Relaxed surfaces of Mn5Ga2Al (I4/mmm)

Miller indices refer to the conventional cell with roughly a = 3.8 Å, c = 13.9 Å. A slab's termination, or an adsorbate's site, needn't be the most stable one. Unless it was free, the lattice is the bulk crystal's, which may come from another functional.

A (114) slab (8 Al, 16 Ga and 40 Mn atoms), relaxed in RPBE:
64
Lattice="5.4827 0 0 0 18.1138 0 0 0 20.8603" pbc="T T F"
Ga 0 2.221 6.89
Ga 2.741 2.162 6.936
Ga 0 11.219 6.936
Ga 2.741 11.278 6.89
Al 2.741 6.656 7.003
Al 0 15.713 7.003
Mn 1.375 8.951 7.14
Mn 4.108 8.951 7.14
Mn 1.367 18.008 7.14
Mn 4.116 18.008 7.14
Mn 1.374 4.414 7.219
Mn 4.109 4.414 7.219
Mn 0 6.687 7.238
Mn 1.368 13.471 7.219
Mn 4.115 13.471 7.219
Mn 2.741 15.744 7.238
Ga 0 0.477 9.336
Ga 2.741 0.472 9.344
Mn 1.37 2.702 9.346
Mn 4.112 2.702 9.346
Mn 2.741 5.004 9.301
Mn 1.386 7.213 9.312
Mn 4.096 7.213 9.312
Ga 0 9.528 9.344
Ga 2.741 9.534 9.336
Mn 1.371 11.759 9.346
Mn 4.112 11.759 9.346
Mn 0 14.061 9.301
Mn 1.355 16.27 9.312
Mn 4.128 16.27 9.312
Al 0 4.958 9.402
Al 2.741 14.015 9.402
Mn 1.355 1.084 11.548
Mn 4.128 1.084 11.548
Al 2.741 3.339 11.459
Mn 1.371 5.596 11.514
Mn 4.112 5.596 11.514
Ga 0 7.826 11.517
Ga 2.741 7.821 11.524
Mn 1.386 10.141 11.548
Mn 4.096 10.141 11.548
Al 0 12.396 11.459
Mn 1.37 14.653 11.514
Mn 4.112 14.653 11.514
Ga 0 16.878 11.524
Ga 2.741 16.883 11.517
Mn 0 3.294 11.56
Mn 2.741 12.351 11.56
Mn 2.741 1.611 13.623
Mn 1.368 3.884 13.642
Mn 4.115 3.884 13.642
Mn 0 10.667 13.623
Mn 1.374 12.941 13.642
Mn 4.109 12.941 13.642
Mn 1.375 8.403 13.721
Mn 4.108 8.403 13.721
Mn 1.367 17.46 13.721
Mn 4.116 17.46 13.721
Al 0 1.642 13.857
Ga 0 6.135 13.924
Al 2.741 10.698 13.857
Ga 2.741 15.192 13.924
Ga 2.741 6.077 13.971
Ga 0 15.134 13.971

A (114) slab with H added as an adsorbate (16 Al, 32 Ga, 1 H and 80 Mn atoms, net moment 0.1 μB), relaxed in RPBE with the first 64 atoms held:
129
Lattice="10.9655 0 0 0 18.1138 0 0 0 20.8603" pbc="T T F"
Ga 0 2.221 5.64
Ga 5.483 2.221 5.64
Ga 2.741 11.278 5.64
Ga 8.224 11.278 5.64
Ga 2.741 2.162 5.686
Ga 8.224 2.162 5.686
Ga 0 11.219 5.686
Ga 5.483 11.219 5.686
Al 2.741 6.656 5.753
Al 8.224 6.656 5.753
Al 0 15.713 5.753
Al 5.483 15.713 5.753
Mn 1.375 8.951 5.89
Mn 4.108 8.951 5.89
Mn 6.857 8.951 5.89
Mn 9.591 8.951 5.89
Mn 1.367 18.008 5.89
Mn 4.116 18.008 5.89
Mn 6.849 18.008 5.89
Mn 9.599 18.008 5.89
Mn 1.374 4.414 5.969
Mn 4.109 4.414 5.969
Mn 6.856 4.414 5.969
Mn 9.592 4.414 5.969
Mn 0 6.687 5.988
Mn 5.483 6.687 5.988
Mn 1.368 13.471 5.969
Mn 4.115 13.471 5.969
Mn 6.851 13.471 5.969
Mn 9.598 13.471 5.969
Mn 2.741 15.744 5.988
Mn 8.224 15.744 5.988
Ga 0 0.477 8.086
Ga 2.741 0.472 8.094
Ga 5.483 0.477 8.086
Ga 8.224 0.472 8.094
Mn 1.37 2.702 8.096
Mn 4.112 2.702 8.096
Mn 6.853 2.702 8.096
Mn 9.595 2.702 8.096
Mn 2.741 5.004 8.051
Mn 8.224 5.004 8.051
Mn 1.386 7.213 8.062
Mn 4.096 7.213 8.062
Mn 6.869 7.213 8.062
Mn 9.579 7.213 8.062
Ga 0 9.528 8.094
Ga 2.741 9.534 8.086
Ga 5.483 9.528 8.094
Ga 8.224 9.534 8.086
Mn 1.371 11.759 8.096
Mn 4.112 11.759 8.096
Mn 6.854 11.759 8.096
Mn 9.595 11.759 8.096
Mn 0 14.061 8.051
Mn 5.483 14.061 8.051
Mn 1.355 16.27 8.062
Mn 4.128 16.27 8.062
Mn 6.838 16.27 8.062
Mn 9.611 16.27 8.062
Al 0 4.958 8.152
Al 5.483 4.958 8.152
Al 2.741 14.015 8.152
Al 8.224 14.015 8.152
Al 2.742 3.343 10.208
Al 8.223 3.343 10.208
Al 0 12.391 10.208
Al 5.483 12.403 10.207
Mn 1.356 1.091 10.296
Mn 4.126 1.084 10.299
Mn 6.839 1.084 10.299
Mn 9.609 1.091 10.296
Mn 0 3.293 10.309
Mn 5.483 3.293 10.312
Mn 1.371 5.597 10.262
Mn 4.114 5.595 10.259
Mn 6.852 5.595 10.259
Mn 9.594 5.597 10.262
Ga 0 7.821 10.262
Ga 2.744 7.822 10.276
Ga 5.483 7.825 10.266
Ga 8.221 7.822 10.276
Mn 1.383 10.134 10.303
Mn 4.097 10.143 10.295
Mn 6.868 10.143 10.295
Mn 9.582 10.134 10.303
Mn 2.738 12.358 10.312
Mn 8.228 12.358 10.312
Mn 1.37 14.645 10.271
Mn 9.595 14.645 10.271
Mn 4.111 14.658 10.261
Mn 6.854 14.658 10.261
Ga 0 16.886 10.266
Ga 2.738 16.881 10.265
Ga 5.483 16.883 10.275
Ga 8.227 16.881 10.265
Mn 2.742 1.622 12.374
Mn 8.223 1.622 12.374
Mn 1.367 3.891 12.39
Mn 4.116 3.893 12.392
Mn 6.849 3.893 12.392
Mn 9.599 3.891 12.39
Mn 0 10.684 12.417
Mn 5.483 10.687 12.373
Mn 1.341 12.953 12.407
Mn 4.103 12.951 12.387
Mn 6.863 12.951 12.387
Mn 9.624 12.953 12.407
Mn 1.367 8.416 12.471
Mn 4.11 8.416 12.474
Mn 6.856 8.416 12.474
Mn 9.598 8.416 12.471
Mn 1.369 17.476 12.463
Mn 4.113 17.463 12.473
Mn 6.853 17.463 12.473
Mn 9.596 17.476 12.463
Al 5.483 1.646 12.613
Al 0 1.651 12.609
Al 2.741 10.719 12.59
Al 8.224 10.719 12.59
Ga 0 6.142 12.673
Ga 2.74 6.083 12.714
Ga 5.483 6.145 12.673
Ga 8.225 6.083 12.714
Ga 5.483 15.135 12.721
Ga 0 15.174 12.656
Ga 2.733 15.195 12.676
Ga 8.232 15.195 12.676
H 0 12.284 13.427

A (114) slab with H added as an adsorbate (16 Al, 32 Ga, 1 H and 80 Mn atoms, net moment 0.5 μB), relaxed in RPBE with the first 64 atoms held:
129
Lattice="10.9655 0 0 0 18.1138 0 0 0 20.8603" pbc="T T F"
Ga 0 2.221 5.64
Ga 5.483 2.221 5.64
Ga 2.741 11.278 5.64
Ga 8.224 11.278 5.64
Ga 2.741 2.162 5.686
Ga 8.224 2.162 5.686
Ga 0 11.219 5.686
Ga 5.483 11.219 5.686
Al 2.741 6.656 5.753
Al 8.224 6.656 5.753
Al 0 15.713 5.753
Al 5.483 15.713 5.753
Mn 1.375 8.951 5.89
Mn 4.108 8.951 5.89
Mn 6.857 8.951 5.89
Mn 9.591 8.951 5.89
Mn 1.367 18.008 5.89
Mn 4.116 18.008 5.89
Mn 6.849 18.008 5.89
Mn 9.599 18.008 5.89
Mn 1.374 4.414 5.969
Mn 4.109 4.414 5.969
Mn 6.856 4.414 5.969
Mn 9.592 4.414 5.969
Mn 0 6.687 5.988
Mn 5.483 6.687 5.988
Mn 1.368 13.471 5.969
Mn 4.115 13.471 5.969
Mn 6.851 13.471 5.969
Mn 9.598 13.471 5.969
Mn 2.741 15.744 5.988
Mn 8.224 15.744 5.988
Ga 0 0.477 8.086
Ga 2.741 0.472 8.094
Ga 5.483 0.477 8.086
Ga 8.224 0.472 8.094
Mn 1.37 2.702 8.096
Mn 4.112 2.702 8.096
Mn 6.853 2.702 8.096
Mn 9.595 2.702 8.096
Mn 2.741 5.004 8.051
Mn 8.224 5.004 8.051
Mn 1.386 7.213 8.062
Mn 4.096 7.213 8.062
Mn 6.869 7.213 8.062
Mn 9.579 7.213 8.062
Ga 0 9.528 8.094
Ga 2.741 9.534 8.086
Ga 5.483 9.528 8.094
Ga 8.224 9.534 8.086
Mn 1.371 11.759 8.096
Mn 4.112 11.759 8.096
Mn 6.854 11.759 8.096
Mn 9.595 11.759 8.096
Mn 0 14.061 8.051
Mn 5.483 14.061 8.051
Mn 1.355 16.27 8.062
Mn 4.128 16.27 8.062
Mn 6.838 16.27 8.062
Mn 9.611 16.27 8.062
Al 0 4.958 8.152
Al 5.483 4.958 8.152
Al 2.741 14.015 8.152
Al 8.224 14.015 8.152
Al 2.741 3.337 10.213
Al 8.224 3.342 10.21
Al 5.485 12.398 10.207
Al 10.963 12.398 10.207
Mn 1.359 1.085 10.299
Mn 4.124 1.085 10.299
Mn 6.841 1.085 10.295
Mn 9.608 1.085 10.295
Mn 0 3.295 10.311
Mn 5.482 3.295 10.311
Mn 1.371 5.595 10.263
Mn 4.111 5.595 10.263
Mn 6.853 5.598 10.263
Mn 9.595 5.598 10.263
Ga 0 7.825 10.268
Ga 2.741 7.823 10.277
Ga 5.483 7.825 10.268
Ga 8.224 7.823 10.277
Mn 1.385 10.141 10.3
Mn 4.098 10.141 10.3
Mn 6.869 10.14 10.299
Mn 9.58 10.14 10.298
Mn 2.741 12.346 10.309
Mn 8.224 12.349 10.312
Mn 6.857 14.649 10.255
Mn 9.591 14.649 10.255
Mn 1.367 14.663 10.269
Mn 4.116 14.663 10.269
Ga 0.001 16.885 10.287
Ga 2.741 16.888 10.253
Ga 5.482 16.885 10.287
Ga 8.224 16.881 10.273
Mn 2.741 1.643 12.406
Mn 8.224 1.613 12.375
Mn 1.366 3.898 12.395
Mn 4.117 3.898 12.395
Mn 6.849 3.89 12.395
Mn 9.599 3.89 12.395
Mn 5.486 10.676 12.377
Mn 10.963 10.676 12.376
Mn 1.366 12.936 12.389
Mn 4.117 12.936 12.389
Mn 6.855 12.956 12.392
Mn 9.593 12.956 12.392
Mn 1.372 8.411 12.475
Mn 4.111 8.411 12.475
Mn 6.858 8.411 12.476
Mn 9.591 8.411 12.476
Mn 1.383 17.447 12.466
Mn 4.1 17.447 12.466
Mn 6.852 17.469 12.486
Mn 9.596 17.469 12.486
Al 0.003 1.639 12.59
Al 5.48 1.639 12.59
Al 2.741 10.703 12.613
Al 8.224 10.71 12.609
Ga 2.741 15.161 12.637
Ga 2.741 6.084 12.722
Ga 5.484 6.144 12.679
Ga 8.224 6.081 12.72
Ga 10.964 6.144 12.679
Ga 0.005 15.144 12.726
Ga 5.477 15.144 12.726
Ga 8.224 15.201 12.671
H 2.741 18.098 13.421

A (114) slab with H added as an adsorbate (16 Al, 32 Ga, 1 H and 80 Mn atoms, net moment 0.3 μB), relaxed in RPBE with the first 64 atoms held:
129
Lattice="10.9655 0 0 0 18.1138 0 0 0 20.8603" pbc="T T F"
Ga 0 2.221 5.64
Ga 5.483 2.221 5.64
Ga 2.741 11.278 5.64
Ga 8.224 11.278 5.64
Ga 2.741 2.162 5.686
Ga 8.224 2.162 5.686
Ga 0 11.219 5.686
Ga 5.483 11.219 5.686
Al 2.741 6.656 5.753
Al 8.224 6.656 5.753
Al 0 15.713 5.753
Al 5.483 15.713 5.753
Mn 1.375 8.951 5.89
Mn 4.108 8.951 5.89
Mn 6.857 8.951 5.89
Mn 9.591 8.951 5.89
Mn 1.367 18.008 5.89
Mn 4.116 18.008 5.89
Mn 6.849 18.008 5.89
Mn 9.599 18.008 5.89
Mn 1.374 4.414 5.969
Mn 4.109 4.414 5.969
Mn 6.856 4.414 5.969
Mn 9.592 4.414 5.969
Mn 0 6.687 5.988
Mn 5.483 6.687 5.988
Mn 1.368 13.471 5.969
Mn 4.115 13.471 5.969
Mn 6.851 13.471 5.969
Mn 9.598 13.471 5.969
Mn 2.741 15.744 5.988
Mn 8.224 15.744 5.988
Ga 0 0.477 8.086
Ga 2.741 0.472 8.094
Ga 5.483 0.477 8.086
Ga 8.224 0.472 8.094
Mn 1.37 2.702 8.096
Mn 4.112 2.702 8.096
Mn 6.853 2.702 8.096
Mn 9.595 2.702 8.096
Mn 2.741 5.004 8.051
Mn 8.224 5.004 8.051
Mn 1.386 7.213 8.062
Mn 4.096 7.213 8.062
Mn 6.869 7.213 8.062
Mn 9.579 7.213 8.062
Ga 0 9.528 8.094
Ga 2.741 9.534 8.086
Ga 5.483 9.528 8.094
Ga 8.224 9.534 8.086
Mn 1.371 11.759 8.096
Mn 4.112 11.759 8.096
Mn 6.854 11.759 8.096
Mn 9.595 11.759 8.096
Mn 0 14.061 8.051
Mn 5.483 14.061 8.051
Mn 1.355 16.27 8.062
Mn 4.128 16.27 8.062
Mn 6.838 16.27 8.062
Mn 9.611 16.27 8.062
Al 0 4.958 8.152
Al 5.483 4.958 8.152
Al 2.741 14.015 8.152
Al 8.224 14.015 8.152
Al 2.741 3.342 10.208
Al 8.224 3.342 10.208
Al 0 12.4 10.207
Al 5.483 12.398 10.211
Mn 1.353 1.085 10.304
Mn 4.128 1.083 10.297
Mn 6.838 1.083 10.297
Mn 9.612 1.085 10.304
Mn 0 3.303 10.299
Mn 5.483 3.294 10.309
Mn 1.37 5.598 10.262
Mn 4.113 5.598 10.262
Mn 6.853 5.598 10.262
Mn 9.595 5.598 10.262
Ga 0 7.826 10.268
Ga 2.741 7.823 10.277
Ga 5.483 7.825 10.267
Ga 8.224 7.823 10.277
Mn 1.385 10.141 10.3
Mn 4.097 10.14 10.298
Mn 6.868 10.14 10.298
Mn 9.58 10.141 10.3
Mn 2.743 12.346 10.307
Mn 8.223 12.346 10.307
Mn 1.371 14.66 10.263
Mn 4.115 14.651 10.258
Mn 6.851 14.651 10.258
Mn 9.595 14.66 10.263
Ga 0 16.886 10.272
Ga 2.737 16.889 10.282
Ga 5.483 16.877 10.285
Ga 8.228 16.889 10.282
Mn 2.748 1.61 12.366
Mn 8.218 1.61 12.366
Mn 1.368 3.882 12.393
Mn 4.117 3.886 12.39
Mn 6.849 3.886 12.39
Mn 9.598 3.882 12.393
Mn 0 10.669 12.377
Mn 5.483 10.676 12.376
Mn 1.383 12.938 12.383
Mn 4.11 12.949 12.395
Mn 6.855 12.949 12.395
Mn 9.583 12.938 12.383
Mn 1.374 8.404 12.475
Mn 4.11 8.406 12.474
Mn 6.856 8.406 12.474
Mn 9.592 8.404 12.475
Mn 1.344 17.45 12.488
Mn 9.621 17.45 12.488
Mn 4.115 17.471 12.488
Mn 6.851 17.471 12.488
Al 5.483 1.647 12.614
Al 0 1.659 12.588
Al 2.744 10.701 12.612
Al 8.221 10.701 12.612
Ga 0 6.134 12.676
Ga 2.741 6.075 12.719
Ga 5.483 6.138 12.677
Ga 8.224 6.075 12.719
Ga 0 15.104 12.688
Ga 5.483 15.141 12.726
Ga 2.74 15.197 12.659
Ga 8.225 15.197 12.659
H 0 18.015 13.523

A (114) slab with N added as an adsorbate (16 Al, 32 Ga, 80 Mn and 1 N atoms, net moment 0.7 μB), relaxed in RPBE with the first 64 atoms held:
129
Lattice="10.9655 0 0 0 18.1138 0 0 0 20.8603" pbc="T T F"
Ga 0 2.221 5.64
Ga 5.483 2.221 5.64
Ga 2.741 11.278 5.64
Ga 8.224 11.278 5.64
Ga 2.741 2.162 5.686
Ga 8.224 2.162 5.686
Ga 0 11.219 5.686
Ga 5.483 11.219 5.686
Al 2.741 6.656 5.753
Al 8.224 6.656 5.753
Al 0 15.713 5.753
Al 5.483 15.713 5.753
Mn 1.375 8.951 5.89
Mn 4.108 8.951 5.89
Mn 6.857 8.951 5.89
Mn 9.591 8.951 5.89
Mn 1.367 18.008 5.89
Mn 4.116 18.008 5.89
Mn 6.849 18.008 5.89
Mn 9.599 18.008 5.89
Mn 1.374 4.414 5.969
Mn 4.109 4.414 5.969
Mn 6.856 4.414 5.969
Mn 9.592 4.414 5.969
Mn 0 6.687 5.988
Mn 5.483 6.687 5.988
Mn 1.368 13.471 5.969
Mn 4.115 13.471 5.969
Mn 6.851 13.471 5.969
Mn 9.598 13.471 5.969
Mn 2.741 15.744 5.988
Mn 8.224 15.744 5.988
Ga 0 0.477 8.086
Ga 2.741 0.472 8.094
Ga 5.483 0.477 8.086
Ga 8.224 0.472 8.094
Mn 1.37 2.702 8.096
Mn 4.112 2.702 8.096
Mn 6.853 2.702 8.096
Mn 9.595 2.702 8.096
Mn 2.741 5.004 8.051
Mn 8.224 5.004 8.051
Mn 1.386 7.213 8.062
Mn 4.096 7.213 8.062
Mn 6.869 7.213 8.062
Mn 9.579 7.213 8.062
Ga 0 9.528 8.094
Ga 2.741 9.534 8.086
Ga 5.483 9.528 8.094
Ga 8.224 9.534 8.086
Mn 1.371 11.759 8.096
Mn 4.112 11.759 8.096
Mn 6.854 11.759 8.096
Mn 9.595 11.759 8.096
Mn 0 14.061 8.051
Mn 5.483 14.061 8.051
Mn 1.355 16.27 8.062
Mn 4.128 16.27 8.062
Mn 6.838 16.27 8.062
Mn 9.611 16.27 8.062
Al 0 4.958 8.152
Al 5.483 4.958 8.152
Al 2.741 14.015 8.152
Al 8.224 14.015 8.152
Al 2.744 3.345 10.207
Al 8.222 3.345 10.207
Al 0 12.388 10.228
Al 5.483 12.406 10.213
Mn 1.355 1.097 10.294
Mn 4.126 1.087 10.3
Mn 6.839 1.087 10.3
Mn 9.61 1.097 10.294
Mn 0 3.299 10.311
Mn 5.483 3.295 10.312
Mn 1.373 5.597 10.259
Mn 4.113 5.597 10.259
Mn 6.852 5.597 10.259
Mn 9.592 5.597 10.259
Ga 0 7.814 10.264
Ga 2.743 7.823 10.278
Ga 5.483 7.824 10.267
Ga 8.223 7.823 10.278
Mn 1.376 10.129 10.308
Mn 4.104 10.14 10.285
Mn 6.861 10.14 10.285
Mn 9.59 10.129 10.308
Mn 2.742 12.346 10.291
Mn 8.223 12.346 10.291
Mn 1.375 14.634 10.285
Mn 9.59 14.634 10.285
Mn 4.111 14.662 10.262
Mn 6.854 14.662 10.262
Ga 0 16.89 10.258
Ga 2.736 16.885 10.268
Ga 5.483 16.89 10.278
Ga 8.23 16.885 10.268
Mn 2.742 1.631 12.376
Mn 8.223 1.631 12.376
Mn 1.371 3.897 12.387
Mn 4.118 3.896 12.391
Mn 6.847 3.896 12.391
Mn 9.595 3.897 12.387
Mn 0 10.611 12.441
Mn 5.483 10.701 12.369
Mn 1.339 12.991 12.45
Mn 4.08 12.974 12.384
Mn 6.885 12.974 12.384
Mn 9.627 12.991 12.45
Mn 1.365 8.404 12.481
Mn 4.112 8.423 12.47
Mn 6.853 8.423 12.47
Mn 9.6 8.404 12.481
Al 2.75 10.721 12.541
Al 8.215 10.721 12.541
Mn 1.369 17.506 12.457
Mn 4.11 17.469 12.478
Mn 6.856 17.469 12.478
Mn 9.596 17.506 12.457
Al 0 1.666 12.611
Al 5.483 1.65 12.613
Ga 0 15.239 12.607
Ga 0 6.135 12.678
Ga 2.746 6.086 12.715
Ga 8.22 6.086 12.715
Ga 5.483 6.15 12.674
Ga 5.483 15.143 12.71
Ga 2.725 15.209 12.701
Ga 8.241 15.209 12.701
N 0 12.205 13.362

A (114) slab with N added as an adsorbate (16 Al, 32 Ga, 80 Mn and 1 N atoms, net moment 0.3 μB), relaxed in RPBE with the first 64 atoms held:
129
Lattice="10.9655 0 0 0 18.1138 0 0 0 20.8603" pbc="T T F"
Ga 0 2.221 5.64
Ga 5.483 2.221 5.64
Ga 2.741 11.278 5.64
Ga 8.224 11.278 5.64
Ga 2.741 2.162 5.686
Ga 8.224 2.162 5.686
Ga 0 11.219 5.686
Ga 5.483 11.219 5.686
Al 2.741 6.656 5.753
Al 8.224 6.656 5.753
Al 0 15.713 5.753
Al 5.483 15.713 5.753
Mn 1.375 8.951 5.89
Mn 4.108 8.951 5.89
Mn 6.857 8.951 5.89
Mn 9.591 8.951 5.89
Mn 1.367 18.008 5.89
Mn 4.116 18.008 5.89
Mn 6.849 18.008 5.89
Mn 9.599 18.008 5.89
Mn 1.374 4.414 5.969
Mn 4.109 4.414 5.969
Mn 6.856 4.414 5.969
Mn 9.592 4.414 5.969
Mn 0 6.687 5.988
Mn 5.483 6.687 5.988
Mn 1.368 13.471 5.969
Mn 4.115 13.471 5.969
Mn 6.851 13.471 5.969
Mn 9.598 13.471 5.969
Mn 2.741 15.744 5.988
Mn 8.224 15.744 5.988
Ga 0 0.477 8.086
Ga 2.741 0.472 8.094
Ga 5.483 0.477 8.086
Ga 8.224 0.472 8.094
Mn 1.37 2.702 8.096
Mn 4.112 2.702 8.096
Mn 6.853 2.702 8.096
Mn 9.595 2.702 8.096
Mn 2.741 5.004 8.051
Mn 8.224 5.004 8.051
Mn 1.386 7.213 8.062
Mn 4.096 7.213 8.062
Mn 6.869 7.213 8.062
Mn 9.579 7.213 8.062
Ga 0 9.528 8.094
Ga 2.741 9.534 8.086
Ga 5.483 9.528 8.094
Ga 8.224 9.534 8.086
Mn 1.371 11.759 8.096
Mn 4.112 11.759 8.096
Mn 6.854 11.759 8.096
Mn 9.595 11.759 8.096
Mn 0 14.061 8.051
Mn 5.483 14.061 8.051
Mn 1.355 16.27 8.062
Mn 4.128 16.27 8.062
Mn 6.838 16.27 8.062
Mn 9.611 16.27 8.062
Al 0 4.958 8.152
Al 5.483 4.958 8.152
Al 2.741 14.015 8.152
Al 8.224 14.015 8.152
Al 2.741 3.336 10.223
Al 8.224 3.339 10.208
Al 5.487 12.397 10.207
Al 10.961 12.397 10.207
Mn 1.368 1.091 10.309
Mn 4.115 1.091 10.309
Mn 6.838 1.079 10.288
Mn 9.611 1.079 10.288
Mn 5.487 3.303 10.298
Mn 10.961 3.303 10.298
Mn 1.372 5.594 10.262
Mn 4.111 5.594 10.262
Mn 6.853 5.598 10.263
Mn 9.596 5.598 10.263
Ga 0 7.824 10.268
Ga 2.741 7.822 10.275
Ga 5.483 7.824 10.268
Ga 8.224 7.822 10.275
Mn 1.384 10.141 10.3
Mn 4.098 10.141 10.3
Mn 6.869 10.137 10.298
Mn 9.579 10.137 10.298
Mn 2.741 12.345 10.306
Mn 8.224 12.348 10.313
Mn 1.363 14.654 10.256
Mn 4.119 14.654 10.256
Mn 6.854 14.653 10.261
Mn 9.594 14.653 10.261
Ga 0.008 16.886 10.295
Ga 2.741 16.881 10.268
Ga 5.474 16.886 10.295
Ga 8.224 16.88 10.278
Mn 8.224 1.601 12.359
Mn 2.741 1.66 12.411
Mn 1.371 3.884 12.391
Mn 4.112 3.884 12.391
Mn 6.848 3.882 12.387
Mn 9.6 3.882 12.387
Mn 5.487 10.668 12.376
Mn 10.961 10.668 12.376
Mn 1.361 12.923 12.385
Mn 4.122 12.923 12.385
Mn 6.854 12.953 12.396
Mn 9.594 12.953 12.396
Mn 1.372 8.404 12.472
Mn 4.11 8.404 12.472
Mn 6.858 8.402 12.475
Mn 9.59 8.402 12.475
Mn 1.401 17.454 12.507
Mn 4.082 17.454 12.507
Mn 6.846 17.458 12.492
Mn 9.602 17.458 12.492
Al 5.494 1.651 12.567
Al 10.954 1.651 12.567
Al 2.741 10.695 12.612
Al 8.224 10.705 12.609
Ga 2.741 15.127 12.592
Ga 0 6.134 12.68
Ga 2.741 6.078 12.725
Ga 5.483 6.134 12.68
Ga 8.224 6.07 12.714
Ga 0.017 15.138 12.737
Ga 5.466 15.138 12.737
Ga 8.224 15.195 12.678
N 2.741 0.183 13.438

A (114) slab (16 Al, 32 Ga and 80 Mn atoms), relaxed in RPBE with the first 64 atoms held:
128
Lattice="10.9655 0 0 0 18.1138 0 0 0 20.8603" pbc="T T F"
Ga 0 2.221 5.64
Ga 5.483 2.221 5.64
Ga 2.741 11.278 5.64
Ga 8.224 11.278 5.64
Ga 2.741 2.162 5.686
Ga 8.224 2.162 5.686
Ga 0 11.219 5.686
Ga 5.483 11.219 5.686
Al 2.741 6.656 5.753
Al 8.224 6.656 5.753
Al 0 15.713 5.753
Al 5.483 15.713 5.753
Mn 1.375 8.951 5.89
Mn 4.108 8.951 5.89
Mn 6.857 8.951 5.89
Mn 9.591 8.951 5.89
Mn 1.367 18.008 5.89
Mn 4.116 18.008 5.89
Mn 6.849 18.008 5.89
Mn 9.599 18.008 5.89
Mn 1.374 4.414 5.969
Mn 4.109 4.414 5.969
Mn 6.856 4.414 5.969
Mn 9.592 4.414 5.969
Mn 0 6.687 5.988
Mn 5.483 6.687 5.988
Mn 1.368 13.471 5.969
Mn 4.115 13.471 5.969
Mn 6.851 13.471 5.969
Mn 9.598 13.471 5.969
Mn 2.741 15.744 5.988
Mn 8.224 15.744 5.988
Ga 0 0.477 8.086
Ga 2.741 0.472 8.094
Ga 5.483 0.477 8.086
Ga 8.224 0.472 8.094
Mn 1.37 2.702 8.096
Mn 4.112 2.702 8.096
Mn 6.853 2.702 8.096
Mn 9.595 2.702 8.096
Mn 2.741 5.004 8.051
Mn 8.224 5.004 8.051
Mn 1.386 7.213 8.062
Mn 4.096 7.213 8.062
Mn 6.869 7.213 8.062
Mn 9.579 7.213 8.062
Ga 0 9.528 8.094
Ga 2.741 9.534 8.086
Ga 5.483 9.528 8.094
Ga 8.224 9.534 8.086
Mn 1.371 11.759 8.096
Mn 4.112 11.759 8.096
Mn 6.854 11.759 8.096
Mn 9.595 11.759 8.096
Mn 0 14.061 8.051
Mn 5.483 14.061 8.051
Mn 1.355 16.27 8.062
Mn 4.128 16.27 8.062
Mn 6.838 16.27 8.062
Mn 9.611 16.27 8.062
Al 0 4.958 8.152
Al 5.483 4.958 8.152
Al 2.741 14.015 8.152
Al 8.224 14.015 8.152
Al 2.742 3.342 10.208
Al 8.224 3.342 10.208
Al 0 12.397 10.21
Al 5.483 12.398 10.209
Mn 1.356 1.085 10.298
Mn 4.127 1.086 10.298
Mn 6.838 1.086 10.298
Mn 9.61 1.085 10.298
Mn 0 3.294 10.311
Mn 5.483 3.294 10.312
Mn 1.37 5.598 10.263
Mn 4.113 5.598 10.263
Mn 6.853 5.598 10.263
Mn 9.595 5.598 10.263
Ga 0 7.827 10.266
Ga 2.741 7.824 10.275
Ga 5.483 7.827 10.266
Ga 8.224 7.824 10.275
Mn 1.387 10.142 10.299
Mn 4.096 10.142 10.299
Mn 6.869 10.142 10.299
Mn 9.579 10.142 10.299
Mn 2.743 12.353 10.312
Mn 8.223 12.353 10.312
Mn 1.372 14.653 10.262
Mn 4.112 14.655 10.261
Mn 6.853 14.655 10.261
Mn 9.594 14.653 10.262
Ga 0 16.88 10.278
Ga 2.741 16.881 10.266
Ga 5.483 16.883 10.276
Ga 8.224 16.881 10.266
Mn 2.742 1.617 12.375
Mn 8.224 1.617 12.375
Mn 1.368 3.887 12.39
Mn 4.116 3.889 12.391
Mn 6.85 3.889 12.391
Mn 9.598 3.887 12.39
Mn 0 10.669 12.373
Mn 5.483 10.673 12.374
Mn 1.371 12.945 12.394
Mn 4.108 12.945 12.39
Mn 6.857 12.945 12.39
Mn 9.594 12.945 12.394
Mn 1.373 8.407 12.471
Mn 4.109 8.406 12.472
Mn 6.856 8.406 12.472
Mn 9.593 8.407 12.471
Mn 1.37 17.465 12.473
Mn 4.115 17.466 12.471
Mn 6.851 17.466 12.471
Mn 9.595 17.465 12.473
Al 0 1.645 12.609
Al 5.483 1.647 12.611
Al 2.741 10.703 12.609
Al 8.224 10.703 12.609
Ga 0 6.139 12.677
Ga 2.741 6.079 12.718
Ga 5.483 6.141 12.677
Ga 8.224 6.079 12.718
Ga 0 15.136 12.718
Ga 5.483 15.136 12.714
Ga 2.743 15.198 12.677
Ga 8.223 15.198 12.677
